Relaxed point defects in La3In5O12 (Ia-3d)

Each is one defect in a periodic cell, named by the atoms that it adds and removes. Nearby atoms may have rearranged, and its site needn't be the most stable one. Unless it was free, the lattice is the bulk crystal's, which may come from another functional.

O in place of one In atom (In19La12O49, charge -5), loosely relaxed in r2SCAN:
80
Lattice="6.6848 6.6848 -6.6848 6.6848 6.6848 6.6848 6.6848 -6.6848 -6.6848" pbc="T T T"
O 13.042 0.754 -11.343
In 11.658 -0.043 -10.011
In 10.103 3.301 -10.018
O 14.805 2.533 -9.689
O 10.466 1.353 -9.145
In 13.451 3.259 -8.375
O 9.24 3.633 -8.041
O 8.708 -0.357 -7.405
O 14.191 4.665 -7.1
O 7.472 -4.696 -7.016
O 12.637 2.013 -6.981
In 10.09 -1.666 -6.701
La 9.984 1.637 -6.728
In 10.014 4.941 -6.664
La 16.667 4.991 -6.714
In 13.286 6.638 -6.713
In 20.008 6.646 -6.666
In 6.757 -0.026 -6.507
O 7.582 2.025 -6.199
O 8.595 6.193 -5.953
O 11.362 -0.251 -5.946
O 15.28 6.96 -5.891
O 9.282 -2.97 -5.365
O 15.904 2.98 -5.384
O 10.76 3.566 -5.343
La 6.801 -3.432 -4.97
In 6.644 3.396 -5.025
La 13.33 3.395 -5.025
O 12.939 5.691 -4.856
O 13.7 0.77 -4.671
O 7.036 -0.851 -4.581
O 9.935 7.962 -4.477
O 17.213 5.235 -4.267
O 9.693 1.303 -4.046
O 14.882 9.274 -3.79
O 5.343 2.522 -3.682
O 7.992 4.094 -3.658
O 12.368 8.703 -3.615
In 10.325 9.811 -3.464
In 16.685 3.37 -3.376
La 14.229 6.86 -3.386
La 5.002 -0.016 -3.336
La 11.693 0.035 -3.309
In 10.012 3.321 -3.288
La 8.565 6.615 -3.343
In 8.4 -0.083 -3.25
O 5.417 -2.597 -3.015
O 12.053 2.586 -2.99
O 14.671 4.158 -3.033
O 2.995 1.342 -2.626
O 9.754 -1.409 -2.53
O 10.217 5.204 -2.365
O 6.976 0.723 -2.028
O 6.345 5.87 -1.979
La 13.296 9.892 -1.772
La 6.685 3.342 -1.675
In 13.381 3.379 -1.647
O 13.048 7.511 -1.604
O 4.113 3.67 -1.378
O 9.166 2.883 -1.277
O 10.774 9.709 -1.325
O 4.6 -0.391 -0.858
O 11.31 0.336 -0.722
O 8.721 6.99 -0.726
O 12.643 4.625 -0.211
La 10.07 4.968 -0.071
La 3.304 1.62 -0.007
In 6.704 6.657 0.015
In 10.099 8.318 0.001
In 9.95 1.634 0.144
O 5.87 2.006 0.138
O 12.531 11.304 0.238
O 7.452 4.624 0.341
O 11.354 6.971 0.898
O 10.9 2.993 1.329
In 6.595 3.262 1.691
O 9.744 5.333 2.603
O 5.367 4.528 2.871
In 8.348 6.634 3.332
O 7.003 5.957 4.703

O in place of one In atom (In19La12O49, charge +2, atomic moments summing to 0.8 μB), loosely relaxed in r2SCAN:
80
Lattice="6.6848 6.6848 -6.6848 6.6848 6.6848 6.6848 6.6848 -6.6848 -6.6848" pbc="T T T"
O 13.088 0.817 -11.313
In 11.701 0.009 -10.025
In 10.023 3.312 -9.989
O 14.843 2.517 -9.68
O 10.308 1.293 -9.222
In 13.433 3.323 -8.363
O 9.232 3.703 -7.985
O 8.578 -0.373 -7.505
O 12.606 1.971 -7.057
O 7.484 -4.631 -7.036
O 14.136 4.702 -6.988
In 9.978 -1.685 -6.672
La 10.024 1.666 -6.737
In 6.712 -6.634 -6.644
In 6.665 -0.072 -6.582
In 10.053 5.04 -6.635
La 16.72 5.047 -6.646
O 7.343 1.96 -6.509
O 11.322 -0.317 -5.951
O 15.328 7.052 -5.902
O 8.783 6.467 -5.828
O 15.923 3.015 -5.388
O 10.836 3.617 -5.387
O 9.384 -3.149 -5.309
La 6.695 -3.39 -5.006
La 13.366 3.25 -5.039
In 6.685 3.295 -5.049
O 13.073 5.836 -4.812
O 13.678 0.75 -4.69
O 7.039 -0.854 -4.627
O 9.678 1.303 -4.209
O 16.99 5.408 -4.141
O 5.345 2.563 -3.687
O 8.047 4.114 -3.728
O 10.862 7.846 -3.711
O 14.648 9.196 -3.596
In 10.03 3.26 -3.409
In 16.701 3.365 -3.395
La 15.012 6.653 -3.384
In 10.061 -3.206 -3.266
La 5.01 -0.024 -3.347
In 8.352 0.027 -3.321
La 11.703 0.034 -3.339
La 8.39 6.636 -3.302
O 11.714 6.929 -3.161
O 14.669 4.137 -3.071
O 5.389 -2.626 -3.029
O 12.038 2.515 -3.039
O 3.019 1.351 -2.6
O 9.707 -1.255 -2.489
O 10.291 5.19 -2.438
O 12.618 7.455 -2.262
O 6.416 5.891 -2.059
O 6.991 0.856 -2.046
La 6.673 3.375 -1.695
In 13.334 3.384 -1.696
La 13.385 10.206 -1.67
O 9.248 3.052 -1.371
O 4.1 3.725 -1.39
O 10.85 9.778 -1.298
O 4.659 -0.323 -0.863
O 11.377 0.346 -0.758
O 8.711 6.98 -0.784
O 12.561 4.657 -0.282
La 3.338 1.685 -0.191
In 6.663 0.049 -0.092
In 10.019 1.687 -0.017
In 6.678 6.643 -0.014
In 10.044 8.36 -0.043
La 10.003 4.998 0.102
O 5.827 2.023 0.294
O 7.458 4.637 0.342
O 12.625 11.417 0.366
O 11.354 6.997 0.792
O 10.792 2.992 1.366
In 6.659 3.287 1.682
O 9.709 5.327 2.599
O 5.368 4.189 3.022
In 8.355 6.684 3.329
O 7.026 5.948 4.71

O in place of one In atom (In19La12O49, charge -2, atomic moments summing to 0.9 μB), loosely relaxed in r2SCAN:
80
Lattice="6.6848 6.6848 -6.6848 6.6848 6.6848 6.6848 6.6848 -6.6848 -6.6848" pbc="T T T"
O 13.04 0.799 -11.335
In 10.021 -3.317 -10.017
In 11.679 0.015 -9.998
In 10.031 3.325 -10.005
O 14.807 2.527 -9.713
O 10.316 1.332 -9.213
In 13.424 3.276 -8.374
O 9.247 3.665 -7.992
O 8.709 -0.367 -7.413
O 14.233 4.643 -7.098
O 7.498 -4.67 -7.004
O 12.575 2.011 -7.006
In 13.366 0.009 -6.659
La 9.998 1.664 -6.685
In 13.35 6.648 -6.677
In 10.053 -1.688 -6.65
In 10.051 5.016 -6.645
La 16.696 5.04 -6.62
In 6.681 6.676 -6.65
O 7.538 2.017 -6.24
O 11.367 -0.325 -5.857
O 8.673 6.357 -5.919
O 15.369 7.007 -5.894
O 9.285 -3.052 -5.315
O 15.933 3.024 -5.341
O 10.803 3.638 -5.335
La 6.698 -3.384 -5.011
In 6.648 3.36 -4.993
La 13.341 3.428 -5.007
O 13.161 5.747 -4.784
O 7.024 -0.79 -4.661
O 10.938 6.857 -4.7
O 13.695 0.782 -4.646
O 10.401 8.01 -4.171
O 9.729 1.362 -4.106
O 17.045 5.348 -4.124
O 7.995 4.127 -3.666
O 14.7 9.279 -3.7
O 5.335 2.544 -3.644
La 5.02 -0.02 -3.356
In 10.01 -3.189 -3.289
In 8.344 0.07 -3.341
La 11.718 0.052 -3.306
In 10.031 3.368 -3.292
La 8.521 6.568 -3.25
La 14.772 6.689 -3.328
O 5.399 -2.622 -3.034
O 12.034 2.55 -2.982
O 14.701 4.116 -2.988
O 9.708 -1.231 -2.526
O 3.022 1.346 -2.542
O 10.13 5.233 -2.31
O 6.973 0.784 -1.999
O 6.373 5.904 -1.996
O 13.212 7.635 -1.898
La 6.703 3.343 -1.669
La 13.369 9.935 -1.66
In 13.361 3.36 -1.648
O 9.149 2.897 -1.308
O 4.137 3.66 -1.316
O 10.783 9.745 -1.333
O 4.674 -0.377 -0.89
O 11.377 0.336 -0.753
O 8.673 7.052 -0.74
O 12.605 4.663 -0.268
La 3.378 1.64 -0.061
In 10.026 1.662 0.049
La 10.037 5.01 -0.042
In 13.373 6.706 -0.006
In 10.047 8.372 0
O 5.884 2.014 0.293
O 7.456 4.678 0.333
O 12.554 11.347 0.326
O 11.366 7.028 0.811
O 10.834 3.023 1.347
In 6.646 3.335 1.664
O 9.726 5.35 2.616
O 5.326 4.136 3.019
In 8.361 6.682 3.37
O 6.997 5.924 4.692

O in place of one In atom (In19La12O49, charge -4, atomic moments summing to 0.9 μB), loosely relaxed in r2SCAN:
80
Lattice="6.6848 6.6848 -6.6848 6.6848 6.6848 6.6848 6.6848 -6.6848 -6.6848" pbc="T T T"
O 13.035 0.758 -11.353
In 11.694 -0.049 -10.01
In 10.094 3.307 -10.043
O 14.758 2.534 -9.679
O 10.409 1.322 -9.198
In 13.411 3.263 -8.359
O 9.265 3.632 -8.046
O 8.708 -0.36 -7.439
O 14.196 4.653 -7.094
O 7.447 -4.707 -7.011
O 12.599 1.999 -6.98
In 10.066 -1.682 -6.684
In 6.703 -0.011 -6.654
La 9.999 1.638 -6.728
In 10.031 4.956 -6.679
La 16.667 5.002 -6.701
In 13.32 6.631 -6.666
O 7.512 2.018 -6.292
O 8.613 6.211 -5.965
O 11.339 -0.258 -5.945
O 15.35 6.99 -5.922
O 9.208 -2.955 -5.357
O 15.897 3.006 -5.343
O 10.772 3.587 -5.35
La 6.774 -3.4 -4.979
In 6.657 3.356 -5.015
La 13.332 3.413 -4.998
O 13.159 5.706 -4.778
O 7.003 -0.79 -4.651
O 13.687 0.747 -4.663
O 9.963 8.008 -4.447
O 9.681 1.307 -4.083
O 16.996 5.341 -4.124
O 14.86 9.253 -3.779
O 5.331 2.538 -3.666
O 7.991 4.073 -3.659
La 8.584 6.624 -3.351
La 14.746 6.687 -3.383
O 12.255 8.798 -3.382
In 10.19 9.872 -3.402
In 8.367 -0.068 -3.293
La 5.009 -0.014 -3.347
La 11.678 0.008 -3.345
In 10.014 3.337 -3.301
In 16.691 3.341 -3.337
O 5.402 -2.586 -3.019
O 12.026 2.544 -2.998
O 14.691 4.081 -2.979
O 9.726 -1.396 -2.554
O 3.005 1.306 -2.605
O 10.206 5.224 -2.377
O 6.976 0.726 -2.013
O 6.35 5.847 -1.98
O 13.232 7.519 -1.874
La 6.692 3.332 -1.65
La 13.361 9.921 -1.711
In 13.334 3.35 -1.646
O 9.174 2.903 -1.295
O 4.124 3.643 -1.337
O 10.746 9.748 -1.278
O 4.641 -0.382 -0.83
O 11.337 0.32 -0.781
O 8.687 6.999 -0.723
O 12.621 4.65 -0.246
La 10.051 4.994 -0.084
La 3.303 1.619 0.024
In 6.685 6.64 0.018
In 10.034 8.344 0.017
In 13.331 13.325 0.013
In 10.017 1.651 0.078
O 5.875 1.98 0.215
O 12.5 11.337 0.334
O 7.441 4.606 0.353
O 11.368 7.008 0.813
O 10.9 3.01 1.313
In 6.614 3.207 1.715
O 9.75 5.34 2.58
O 5.302 4.428 2.799
In 8.345 6.623 3.338
O 6.99 5.888 4.685

La in place of one O atom (In20La13O47, charge +1), loosely relaxed in r2SCAN:
80
Lattice="6.6848 6.6848 -6.6848 6.6848 6.6848 6.6848 6.6848 -6.6848 -6.6848" pbc="T T T"
O 13.027 0.806 -11.324
In 16.676 3.311 -10.046
In 11.733 0.077 -9.912
In 9.886 -3.087 -9.791
O 14.712 2.461 -9.677
O 10.382 1.415 -9.155
In 13.422 3.242 -8.293
O 9.22 3.689 -8.028
O 8.817 -0.296 -7.417
O 14.076 4.765 -7.094
O 7.431 -4.715 -6.979
O 12.708 1.997 -6.806
In 6.82 -0.082 -6.706
La 10.063 1.698 -6.676
In 9.945 5.033 -6.685
La 16.655 5.024 -6.641
In 19.989 6.659 -6.629
In 10.107 -1.631 -6.548
O 7.503 1.998 -6.341
O 8.621 6.332 -5.858
O 11.466 -0.304 -5.772
O 15.332 7.038 -5.845
O 10.761 3.686 -5.377
O 9.15 -2.949 -5.329
O 15.628 3.455 -5.169
La 6.661 -3.357 -4.987
In 6.56 3.244 -4.999
La 13.228 3.618 -4.97
O 13.054 5.961 -4.751
O 6.897 -0.808 -4.638
O 10.296 8.059 -4.46
O 9.666 1.26 -4.159
O 17.045 5.468 -3.999
O 5.024 2.477 -3.845
O 14.711 9.3 -3.652
O 7.893 4.028 -3.647
In 11.62 6.662 -3.547
In 8.283 -0.024 -3.362
In 9.948 3.225 -3.383
La 8.347 6.62 -3.431
La 15.042 6.785 -3.317
La 11.567 -0.087 -3.22
La 4.998 -0.166 -3.115
O 12.056 2.412 -3.109
O 5.359 -2.606 -2.922
O 2.842 1.361 -2.755
O 14.562 4.302 -2.844
O 10.335 5.169 -2.716
O 9.634 -1.351 -2.565
O 6.966 0.863 -2.049
O 13.111 7.466 -2.039
O 6.437 5.959 -1.939
In 13.268 3.241 -1.661
La 6.675 3.373 -1.647
La 13.417 10.078 -1.609
In 10.735 7.803 -1.404
O 9.233 2.956 -1.33
O 4.162 3.714 -1.244
O 10.761 9.843 -1.161
O 4.603 -0.282 -0.765
O 11.323 0.331 -0.775
O 8.797 7.026 -0.464
O 12.573 4.601 -0.288
La 10.071 4.894 -0.061
In 6.687 0.074 -0.041
La 3.23 1.699 -0.049
In 10 1.65 0.058
In 6.765 6.635 0.11
O 5.877 2.027 0.291
O 7.495 4.578 0.304
O 12.546 11.353 0.386
O 11.491 7.027 0.467
O 10.809 3.013 1.362
La 9.781 8.132 1.412
In 6.64 3.31 1.692
O 9.752 5.455 2.524
O 5.309 4.087 3.053
In 8.026 6.601 3.199
In 10.021 3.386 3.346
O 6.956 5.821 4.768

La in place of one O atom (In20La13O47, charge +5), loosely relaxed in r2SCAN:
80
Lattice="6.6848 6.6848 -6.6848 6.6848 6.6848 6.6848 6.6848 -6.6848 -6.6848" pbc="T T T"
O 13.062 0.789 -11.479
In 11.67 -0.004 -10.219
In 10.124 3.332 -9.999
In 16.659 3.318 -10.044
O 14.711 2.433 -9.685
O 10.423 1.314 -9.228
In 13.414 3.322 -8.366
O 9.488 3.943 -7.909
O 8.722 -0.248 -7.49
In 13.181 -0.044 -7.064
O 14.14 4.756 -7.052
O 7.519 -4.663 -7.02
O 12.73 2.018 -6.876
In 10.03 -1.587 -6.675
La 9.976 1.749 -6.659
La 16.653 5.055 -6.708
O 7.438 2.034 -6.455
In 10.537 5.151 -6.204
O 8.783 6.336 -6.245
O 11.428 -0.255 -5.884
O 15.255 7.03 -5.817
O 9.226 -2.932 -5.347
O 15.736 2.699 -5.237
O 10.854 3.467 -5.22
La 6.687 -3.305 -5.051
In 6.689 3.402 -5.101
O 12.405 5.861 -5.062
La 13.312 3.613 -5.047
O 6.996 -0.792 -4.749
O 16.986 5.339 -4.245
O 10.285 7.996 -4.201
O 9.691 1.265 -4.122
O 8.074 4.111 -3.764
O 5.325 2.625 -3.734
La 8.326 6.626 -3.596
O 14.753 9.32 -3.597
La 5.087 0.083 -3.49
In 8.315 -0.05 -3.38
La 11.527 -0.119 -3.27
In 10.03 3.222 -3.279
In 16.672 3.382 -3.348
In 11.641 6.718 -3.324
La 15.106 6.786 -3.282
O 5.428 -2.551 -3.052
O 12.231 2.338 -3.145
O 14.64 4.285 -3.097
O 2.836 1.278 -2.703
O 10.304 5.334 -2.587
O 9.634 -1.368 -2.527
O 6.384 5.836 -2.251
O 6.984 0.85 -2.097
O 13.049 7.469 -2.094
In 2.421 -0.72 -1.778
La 6.665 3.33 -1.774
In 13.42 3.3 -1.735
La 13.294 10 -1.71
O 4.095 3.736 -1.363
O 9.181 3.016 -1.32
O 10.813 9.765 -1.349
O 4.528 -0.229 -0.993
O 11.216 0.332 -0.796
O 12.587 4.661 -0.42
O 8.632 7.003 -0.319
In 6.663 0.107 -0.124
In 13.259 0.091 -0.121
La 10.107 4.981 -0.128
In 13.385 6.668 -0.059
In 10.108 8.399 -0.083
La 3.382 1.853 0.041
In 9.917 1.689 0.081
O 12.608 11.43 0.205
O 5.934 2.11 0.265
O 7.462 4.938 0.569
O 11.351 6.99 0.737
O 10.785 3.072 1.322
In 6.722 3.382 1.685
La 8.239 7.086 2.245
O 9.661 5.442 2.825
O 5.304 4.087 3.021
O 7.067 6.122 4.421

La in place of one O atom (In20La13O47, charge -1), loosely relaxed in r2SCAN:
80
Lattice="6.6848 6.6848 -6.6848 6.6848 6.6848 6.6848 6.6848 -6.6848 -6.6848" pbc="T T T"
In 13.304 -0.021 -13.253
O 13.048 0.8 -11.279
In 16.642 3.336 -10.03
In 9.984 -3.032 -9.822
In 11.782 0.334 -9.685
O 14.728 2.502 -9.663
O 10.123 1.462 -9.154
In 13.135 2.89 -8.226
O 9.144 3.756 -8.035
O 8.755 -0.313 -7.39
O 13.892 4.619 -7.142
O 7.44 -4.707 -6.948
In 6.751 -0.065 -6.7
La 9.877 1.714 -6.711
In 9.981 5.041 -6.694
La 16.69 5.043 -6.709
In 10.098 -1.606 -6.554
O 7.461 2.026 -6.335
O 13.773 1.8 -6.01
O 11.453 -0.199 -5.893
O 15.318 6.968 -5.94
O 8.642 6.311 -5.824
O 10.809 3.612 -5.465
O 9.125 -2.874 -5.304
O 15.788 3.646 -5.117
In 6.533 3.283 -4.988
La 6.666 -3.346 -4.889
La 13.264 3.719 -4.925
O 13.043 6.082 -4.775
O 6.902 -0.77 -4.675
O 10.318 8.133 -4.489
O 9.66 1.251 -4.181
O 17.148 5.619 -3.808
O 5.138 2.543 -3.674
O 7.95 4.014 -3.693
O 14.665 9.342 -3.673
In 11.62 6.743 -3.547
In 8.292 -0.06 -3.377
In 9.979 3.22 -3.426
La 8.349 6.616 -3.378
La 15.054 6.773 -3.359
La 4.952 -0.082 -3.264
La 11.606 -0.024 -3.241
O 12.065 2.42 -3.07
O 5.328 -2.509 -3.026
O 14.588 4.306 -2.827
O 10.396 5.157 -2.827
O 9.683 -1.303 -2.551
O 6.978 0.823 -2.081
O 6.447 5.798 -1.965
O 13.161 7.501 -2.007
La 6.685 3.306 -1.687
In 13.297 3.25 -1.633
La 13.388 10.092 -1.636
O 9.258 2.943 -1.371
In 10.785 7.773 -1.351
O 4.125 3.683 -1.198
O 10.738 9.824 -1.202
O 4.532 -0.234 -0.852
O 11.352 0.358 -0.793
O 8.851 6.786 -0.683
O 12.546 4.624 -0.287
In 6.645 -0.023 -0.134
La 10.092 4.851 -0.064
In 9.978 1.626 0.033
La 3.218 1.704 -0.049
In 6.771 6.51 0.032
O 5.879 1.972 0.241
O 7.492 4.499 0.298
O 12.485 11.352 0.393
O 11.409 7.136 0.594
La 9.364 8.162 1.281
O 10.804 2.935 1.36
In 6.574 3.262 1.665
O 9.782 5.403 2.445
O 5.274 4.123 3.014
In 8.016 6.401 3.188
In 10.012 3.418 3.337
O 9.457 8.06 3.758
O 6.937 5.809 4.859

In in place of one O atom (In21La12O47, charge +1), loosely relaxed in r2SCAN:
80
Lattice="6.6848 6.6848 -6.6848 6.6848 6.6848 6.6848 6.6848 -6.6848 -6.6848" pbc="T T T"
O 13.049 0.837 -11.391
In 11.637 -0.008 -10.183
In 10.083 3.309 -9.974
O 14.748 2.524 -9.666
O 10.412 1.304 -9.155
In 13.447 3.285 -8.27
O 9.22 3.645 -7.991
O 8.665 -0.301 -7.506
O 7.506 -4.71 -7.034
In 13.048 -0.277 -7.027
O 14.152 4.73 -6.944
In 9.958 -1.68 -6.714
In 6.707 -0.064 -6.654
O 12.943 1.974 -6.668
In 9.993 5.05 -6.72
La 16.688 5.015 -6.687
In 20.025 6.695 -6.671
La 9.902 1.684 -6.61
O 7.48 1.993 -6.332
O 11.284 -0.304 -5.877
O 8.674 6.373 -5.886
O 15.374 7.021 -5.861
O 16.078 2.808 -5.488
O 9.19 -3.015 -5.37
O 10.746 3.715 -5.343
La 6.689 -3.353 -4.991
In 6.68 3.357 -5.009
La 13.056 3.857 -4.928
O 7.014 -0.848 -4.662
O 13.003 6.132 -4.618
O 16.939 5.325 -4.192
O 10.326 8.049 -4.165
O 9.714 1.333 -4.129
O 5.351 2.521 -3.676
O 8.056 4.103 -3.683
O 14.726 9.222 -3.65
La 8.363 6.661 -3.453
In 10.035 -3.302 -3.411
In 8.351 -0.003 -3.372
La 5.034 -0.041 -3.313
La 11.64 -0.048 -3.283
In 10.013 3.321 -3.294
La 15.042 6.743 -3.309
In 11.64 6.801 -3.22
O 12.069 2.495 -3.091
O 14.668 4.123 -3.112
O 5.406 -2.612 -2.934
O 9.718 -1.302 -2.567
O 3.103 1.333 -2.457
O 10.334 5.361 -2.524
O 6.348 5.759 -2.278
O 7.023 0.8 -2.035
O 13.001 7.559 -1.903
La 6.703 3.25 -1.728
In 13.395 3.283 -1.695
La 13.412 10.07 -1.68
O 4.139 3.704 -1.354
O 10.927 9.886 -1.441
O 9.253 3.006 -1.303
O 4.702 -0.324 -0.761
O 11.333 0.309 -0.801
O 8.736 7.084 -0.606
O 12.589 4.619 -0.348
In 10.478 8.292 -0.325
In 6.711 0.086 -0.023
La 3.369 1.692 -0.001
In 10.035 1.665 0.04
La 10.041 4.965 0.042
O 5.895 2.049 0.284
O 7.469 4.667 0.255
O 12.555 11.375 0.353
O 11.406 6.909 0.84
In 7.999 7.927 1.239
O 10.838 3.013 1.37
In 6.729 3.336 1.654
O 9.732 5.312 2.666
O 5.386 4.185 2.957
In 10.04 10.009 3.328
In 8.402 6.645 3.546
O 6.956 5.866 4.719

In in place of one O atom (In21La12O47, charge +3), relaxed in r2SCAN:
80
Lattice="6.6848 6.6848 -6.6848 6.6848 6.6848 6.6848 6.6848 -6.6848 -6.6848" pbc="T T T"
O 13.04 0.822 -11.405
In 11.636 -0.001 -10.192
In 10.087 3.294 -9.975
O 14.752 2.494 -9.666
O 10.424 1.298 -9.148
In 13.484 3.28 -8.273
O 9.213 3.66 -8.001
O 8.678 -0.304 -7.491
O 7.499 -4.714 -7.035
In 13.103 -0.244 -7.022
O 14.142 4.722 -6.953
In 9.978 -1.671 -6.707
In 6.711 -0.077 -6.664
O 13.009 1.93 -6.676
In 10.007 5.047 -6.726
La 16.688 5.033 -6.694
La 9.893 1.689 -6.614
O 7.466 1.984 -6.345
O 11.335 -0.293 -5.922
O 8.673 6.37 -5.919
O 15.377 7.02 -5.877
O 9.199 -3.001 -5.373
O 16.05 2.835 -5.449
O 10.755 3.716 -5.346
La 6.682 -3.36 -4.994
In 6.678 3.348 -5.02
La 13.074 3.855 -4.933
O 7.002 -0.843 -4.659
O 13.013 6.128 -4.636
O 16.947 5.333 -4.185
O 10.33 8.043 -4.168
O 9.707 1.323 -4.135
O 5.339 2.532 -3.688
O 8.049 4.105 -3.697
O 14.72 9.234 -3.66
La 8.368 6.65 -3.493
In 10.025 -3.312 -3.415
In 8.345 -0.008 -3.37
La 11.627 -0.051 -3.287
La 5.044 -0.031 -3.312
In 3.349 3.344 -3.34
In 10.01 3.323 -3.299
La 15.042 6.747 -3.307
In 11.647 6.79 -3.253
O 12.062 2.51 -3.096
O 14.663 4.128 -3.099
O 5.41 -2.651 -2.901
O 9.705 -1.317 -2.567
O 3.079 1.335 -2.482
O 10.333 5.383 -2.525
O 6.36 5.828 -2.259
O 7.025 0.81 -2.036
O 12.979 7.536 -1.912
La 6.699 3.266 -1.732
In 13.389 3.278 -1.694
La 13.394 10.047 -1.687
O 4.149 3.721 -1.356
O 10.891 9.82 -1.444
O 9.249 3.019 -1.309
O 4.701 -0.319 -0.772
O 11.327 0.312 -0.813
O 8.729 7.094 -0.502
O 12.588 4.614 -0.346
In 10.455 8.332 -0.224
In 13.331 0.007 0.002
In 6.71 0.092 -0.029
La 3.367 1.7 -0.007
In 10.03 1.669 0.023
La 10.046 4.964 0.038
O 5.907 2.061 0.283
O 7.441 4.703 0.265
O 12.544 11.366 0.344
O 11.407 6.914 0.815
In 8.013 7.93 1.342
O 10.828 3 1.368
In 6.714 3.35 1.657
O 9.755 5.302 2.654
O 5.363 4.18 2.959
In 8.439 6.566 3.602
O 6.929 5.866 4.705

In in place of one O atom (In21La12O47, charge +5), loosely relaxed in r2SCAN:
80
Lattice="6.6848 6.6848 -6.6848 6.6848 6.6848 6.6848 6.6848 -6.6848 -6.6848" pbc="T T T"
O 12.953 0.822 -11.506
In 11.667 0.074 -10.1
In 16.61 3.295 -10.053
In 10.028 -3.181 -9.988
O 14.653 2.412 -9.709
O 10.363 1.395 -9.214
In 13.327 3.331 -8.44
O 9.557 3.936 -7.861
O 8.74 -0.231 -7.5
O 14.131 4.734 -7.121
O 7.508 -4.758 -6.997
O 12.603 2.053 -6.963
In 13.184 -0.023 -6.893
La 16.654 5.068 -6.737
In 9.995 -1.588 -6.639
La 9.978 1.757 -6.643
O 7.42 2.008 -6.458
In 10.561 5.114 -6.199
O 8.79 6.29 -6.202
O 15.254 7.022 -5.854
O 11.382 -0.261 -5.84
O 9.179 -2.971 -5.369
O 15.845 2.815 -5.18
La 6.637 -3.304 -5.14
In 6.568 3.315 -5.115
La 13.37 3.583 -5.138
O 12.4 5.85 -5.058
O 10.89 3.492 -5.04
O 7.023 -0.785 -4.782
O 17.011 5.428 -4.205
O 10.271 7.987 -4.201
O 9.766 1.317 -4.01
O 7.889 4.159 -3.795
O 5.244 2.557 -3.732
La 8.261 6.677 -3.704
O 14.72 9.366 -3.599
La 5.081 0.059 -3.495
O 13.26 1.726 -3.549
In 8.356 -0.05 -3.388
In 3.374 -3.285 -3.313
La 11.669 -0.188 -3.326
In 9.743 3.332 -3.293
In 11.584 6.663 -3.307
La 15.088 6.826 -3.314
O 5.369 -2.509 -3.136
O 14.646 4.347 -3.129
O 9.656 -1.397 -2.548
O 2.816 1.391 -2.52
O 10.131 5.413 -2.508
O 6.446 6.004 -2.164
O 6.985 0.836 -2.126
O 13.03 7.431 -2.127
In 2.362 -0.727 -1.772
In 13.61 3.128 -1.835
La 6.61 3.371 -1.731
La 13.237 9.989 -1.706
O 10.738 9.675 -1.355
O 9.153 3.024 -1.319
O 4.125 3.788 -1.331
O 4.525 -0.273 -1.013
O 11.227 0.388 -0.872
O 12.627 4.512 -0.575
In 6.653 0.089 -0.153
In 13.209 0.005 -0.082
In 13.382 6.587 -0.132
La 3.399 1.815 0.035
La 9.931 4.989 -0.007
In 10.11 8.377 0.018
In 9.924 1.687 0.054
O 7.344 4.693 0.229
O 5.888 2.049 0.273
O 12.448 11.369 0.256
O 8.487 7.087 0.373
O 11.37 6.903 0.652
O 10.681 3.13 1.314
In 6.699 3.361 1.655
In 8.404 7.512 2.474
O 9.517 5.615 2.826
O 5.275 4.053 2.982
O 6.998 5.834 4.647

In in place of one O atom (In21La12O47, charge +2, atomic moments summing to 0.6 μB), relaxed in r2SCAN:
80
Lattice="6.6848 6.6848 -6.6848 6.6848 6.6848 6.6848 6.6848 -6.6848 -6.6848" pbc="T T T"
O 13.045 0.829 -11.395
In 11.636 -0.004 -10.186
In 10.082 3.301 -9.973
O 14.748 2.515 -9.67
O 10.416 1.301 -9.151
In 13.464 3.285 -8.273
O 9.215 3.651 -7.994
O 8.666 -0.303 -7.503
O 7.502 -4.711 -7.032
In 13.069 -0.263 -7.017
O 14.147 4.723 -6.944
In 9.963 -1.675 -6.714
In 6.708 -0.073 -6.655
O 12.984 1.948 -6.675
In 9.996 5.049 -6.723
La 16.688 5.022 -6.689
La 9.894 1.689 -6.612
O 7.472 1.987 -6.338
O 11.302 -0.297 -5.898
O 8.674 6.373 -5.898
O 15.375 7.021 -5.866
O 16.089 2.82 -5.476
O 9.194 -3.008 -5.374
O 10.75 3.714 -5.346
La 6.685 -3.358 -4.991
In 6.68 3.353 -5.013
La 13.063 3.848 -4.93
O 7.008 -0.848 -4.658
O 13.012 6.125 -4.625
O 16.941 5.33 -4.185
O 10.326 8.048 -4.163
O 9.708 1.33 -4.131
O 5.349 2.526 -3.677
O 8.051 4.106 -3.686
O 14.72 9.223 -3.652
La 8.364 6.661 -3.464
In 10.029 -3.303 -3.416
In 8.345 -0.002 -3.37
La 11.63 -0.052 -3.282
La 5.035 -0.04 -3.308
In 3.355 3.331 -3.349
In 10.01 3.322 -3.297
La 15.041 6.742 -3.308
In 11.642 6.791 -3.244
O 12.066 2.499 -3.094
O 14.666 4.118 -3.109
O 5.404 -2.628 -2.917
O 9.709 -1.308 -2.567
O 3.09 1.333 -2.469
O 10.335 5.368 -2.527
O 6.351 5.795 -2.263
O 7.021 0.804 -2.033
O 12.966 7.553 -1.896
La 6.7 3.258 -1.728
In 13.393 3.277 -1.695
La 13.404 10.064 -1.684
O 4.143 3.713 -1.354
O 10.909 9.862 -1.446
O 9.249 3.011 -1.305
O 4.702 -0.321 -0.761
O 11.331 0.31 -0.805
O 8.751 7.095 -0.578
O 12.588 4.615 -0.35
In 10.492 8.309 -0.286
In 13.338 0.009 0.008
In 6.712 0.088 -0.024
La 3.367 1.696 -0.004
In 10.032 1.666 0.032
La 10.043 4.964 0.04
O 5.902 2.055 0.287
O 7.457 4.69 0.264
O 12.552 11.371 0.349
O 11.405 6.906 0.834
In 8.03 7.93 1.266
O 10.832 3.006 1.37
In 6.723 3.344 1.657
O 9.738 5.305 2.661
O 5.374 4.186 2.956
In 8.412 6.617 3.556
O 6.945 5.871 4.709
